Relaxed structures from a DFT study of the fcc Al(111) / Al-terminated θ-CuAl2(110) junction

They can include metastable forms and reference structures, such as a clean host or a free molecule. Learned potentials proposed many of the starting structures, and made any amorphous part.

The stack (Al24Cu6), relaxed in r2SCAN under constraints:
30
Lattice="4.8838 0 0 -2.4795 4.2074 0 0 0 35" pbc="T T F"
Al 0.792 1.386 6.5
Al 3.222 2.789 6.5
Al 0.767 4.191 6.5
Al 4.05 1.39 8.814
Al 1.596 2.792 8.814
Al -0.859 4.195 8.814
Al 0.004 0.012 11.12
Al 2.429 1.405 11.129
Al -0.025 2.808 11.128
Al 0.809 1.423 13.419
Al 3.221 2.81 13.453
Al 0.78 4.205 13.454
Al 1.615 0.072 15.684
Al -0.769 1.435 15.685
Al 1.631 2.871 16.922
Cu 2.861 0.776 17.749
Cu -0.799 2.867 17.75
Al 0.425 0.762 18.511
Al 2.804 2.215 19.849
Al 0.466 3.551 19.85
Al 0.433 0.784 21.199
Cu 2.875 0.783 21.939
Cu -0.808 2.888 21.939
Al 1.636 2.89 22.686
Al 1.609 0.115 24.039
Al -0.742 1.458 24.039
Al 1.636 2.89 25.392
Cu 2.876 0.786 26.154
Cu -0.806 2.89 26.154
Al 0.434 0.786 26.916

The stack (Al25Cu6), relaxed in r2SCAN under constraints:
31
Lattice="4.8838 0 0 -2.4795 4.2074 0 0 0 35" pbc="T T F"
Al 0.792 1.386 6.5
Al 3.222 2.789 6.5
Al 0.767 4.191 6.5
Al 4.05 1.39 8.814
Al 1.596 2.792 8.814
Al -0.859 4.195 8.814
Al 2.424 1.403 11.131
Al -0.026 2.805 11.125
Al -2.477 4.204 11.131
Al 3.265 0.018 13.438
Al 0.78 1.404 13.453
Al -1.643 2.788 13.453
Al 1.603 0.023 15.691
Al 1.632 2.797 15.692
Al -0.821 1.413 16.213
Al 0.376 3.516 17.929
Cu 1.656 1.432 17.992
Cu -2.07 3.562 17.992
Al -0.821 1.424 19.091
Al 1.653 0.028 20.273
Al 1.607 2.846 20.273
Al -0.809 1.441 21.719
Cu 1.631 1.44 22.373
Cu -2.049 3.542 22.373
Al 0.393 3.545 23.127
Al 0.366 0.769 24.48
Al 2.899 2.113 24.48
Al 0.393 3.545 25.833
Cu 1.633 1.441 26.595
Cu -2.049 3.545 26.595
Al -0.809 1.441 27.357

The stack (Al24Cu6), relaxed in r2SCAN under constraints:
30
Lattice="4.8838 0 0 -2.4795 4.2074 0 0 0 35" pbc="T T F"
Al 0.792 1.386 6.5
Al 3.222 2.789 6.5
Al 0.767 4.191 6.5
Al 4.05 1.39 8.814
Al 1.596 2.792 8.814
Al -0.859 4.195 8.814
Al 2.426 1.395 11.142
Al -0.029 2.798 11.092
Al 2.401 4.2 11.143
Al 0.758 4.175 13.427
Al 0.784 1.389 13.47
Al 3.229 2.783 13.47
Al 2.417 1.292 15.712
Al 2.316 4.141 15.711
Al -0.083 2.705 16.946
Cu 1.167 0.592 17.777
Cu 2.346 2.709 17.777
Al 3.602 0.607 18.536
Al 1.079 2.026 19.873
Al -1.261 3.362 19.874
Al 3.587 0.587 21.224
Cu 1.144 0.587 21.962
Cu 2.349 2.689 21.962
Al -0.097 2.687 22.709
Al 2.409 1.255 24.063
Al 2.281 4.119 24.063
Al -0.097 2.687 25.416
Cu 1.143 0.583 26.178
Cu 2.345 2.687 26.178
Al 3.585 0.583 26.939

The stack (Al25Cu6), relaxed in r2SCAN under constraints:
31
Lattice="4.8838 0 0 -2.4795 4.2074 0 0 0 35" pbc="T T F"
Al 0.792 1.386 6.5
Al 3.222 2.789 6.5
Al 0.767 4.191 6.5
Al 4.05 1.39 8.814
Al 1.596 2.792 8.814
Al -0.859 4.195 8.814
Al 2.434 1.399 11.137
Al -0.03 2.804 11.121
Al 2.401 4.197 11.135
Al 0.803 1.387 13.425
Al 3.231 0.007 13.472
Al -1.651 2.82 13.473
Al -0.803 1.371 15.734
Al 1.627 2.709 15.707
Al -0.833 4.149 15.993
Al 1.69 4.083 17.992
Cu 2.902 1.959 18.06
Cu -0.76 4.057 18.502
Al 0.485 1.968 19.191
Al 2.975 0.557 20.512
Al 2.865 3.381 20.517
Al 0.489 1.97 21.877
Cu 2.931 1.969 22.605
Cu -0.753 4.073 22.618
Al 1.691 4.074 23.358
Al 1.664 1.298 24.711
Al -0.687 2.642 24.711
Al 1.691 4.074 26.065
Cu 2.93 1.97 26.826
Cu -0.751 4.074 26.826
Al 0.488 1.97 27.588

One of the parted halves (Al15), relaxed in r2SCAN with the first 6 atoms held:
15
Lattice="4.8838 0 0 -2.4795 4.2074 0 0 0 35" pbc="T T F"
Al 0.792 1.386 6.5
Al 3.222 2.789 6.5
Al 0.767 4.191 6.5
Al 4.05 1.39 8.814
Al 1.596 2.792 8.814
Al -0.859 4.195 8.814
Al 2.427 1.398 11.151
Al -0.027 2.801 11.152
Al 2.402 4.203 11.152
Al 3.258 0.004 13.487
Al 0.803 1.406 13.487
Al -1.651 2.808 13.488
Al 4.057 1.402 15.852
Al 1.603 2.804 15.852
Al -0.852 4.206 15.852

One of the parted halves (Al10Cu6), relaxed in r2SCAN with the first 7 atoms held:
16
Lattice="4.8838 0 0 -2.4795 4.2074 0 0 0 35" pbc="T T F"
Al 1.636 2.89 22.686
Al 1.609 0.115 24.039
Al -0.742 1.458 24.039
Al 1.636 2.89 25.392
Cu 2.876 0.786 26.154
Cu -0.806 2.89 26.154
Al 0.434 0.786 26.916
Al 1.637 2.888 17.295
Cu 2.878 0.785 17.759
Cu -0.804 2.889 17.759
Al 0.436 0.785 18.435
Al 2.834 2.205 19.866
Al 0.441 3.573 19.866
Al 0.435 0.786 21.183
Cu 2.876 0.786 21.951
Cu -0.806 2.89 21.951
